Relaxed crystal structures

AuGeTe (Pmn21), relaxed in r2SCAN+D4:
{"group": "Pmn2_1", "cell": {"a": 4.172, "b": 8.459, "c": 4.397}, "sites": [["Au", "2a", 0, 0.1856, 0], ["Ge", "2a", 0, 0.8924, 0.2028], ["Te", "2a", 0, 0.6618, 0.7855]]}

RhGeTe4 (C2/m), relaxed in r2SCAN+D4:
{"group": "C2/m", "cell": {"a": 13.053, "b": 4.029, "c": 6.912, "beta": 122.27}, "sites": [["Rh", "2a", 0, 0, 0], ["Ge", "2d", 0, 0.5, 0.5], ["Te", "4i", 0.137, 0, 0.4534], ["Te", "4i", 0.3739, 0, 0.0265]]}

Zr2GeAsTe2 (P-4m2), relaxed in r2SCAN+D4:
{"group": "P-4m2", "cell": {"a": 3.783, "c": 10.069}, "sites": [["Zr", "2g", 0, 0.5, 0.2074], ["Ge", "1a", 0, 0, 0], ["As", "1b", 0.5, 0.5, 0], ["Te", "2g", 0, 0.5, 0.659]]}

ZrGeTe (P4/nmm), relaxed in r2SCAN+D4:
{"group": "P4/nmm", "origin": 2, "cell": {"a": 3.759, "c": 9.865}, "sites": [["Zr", "2c", 0.25, 0.25, 0.2185], ["Ge", "2a", 0.75, 0.25, 0], ["Te", "2c", 0.25, 0.25, 0.65]]}

GeNbTe6 (Pm), relaxed in r2SCAN+D4:
{"group": "Pm", "cell": {"a": 5.926, "b": 3.73, "c": 10.744, "beta": 103.31}, "sites": [["Nb", "1a", 0.288, 0, 0.666], ["Te", "1a", 0.7357, 0, 0.5701], ["Te", "1a", 0.4282, 0, 0.1636], ["Te", "1a", 0.9518, 0, 0.1156], ["Ge", "1b", 0.585, 0.5, 0.369], ["Te", "1b", 0.1836, 0.5, 0.4577], ["Te", "1b", 0.5891, 0.5, 0.8271], ["Te", "1b", 0.1121, 0.5, 0.8231]]}

AuGeTe (Pbcn), relaxed in r2SCAN+D4:
{"group": "Pbcn", "cell": {"a": 15.632, "b": 6.301, "c": 6.391}, "sites": [["Au", "8d", 0.1134, 0.2611, 0.1452], ["Ge", "8d", 0.4229, 0.118, 0.2866], ["Te", "8d", 0.3377, 0.3647, 0.0274]]}
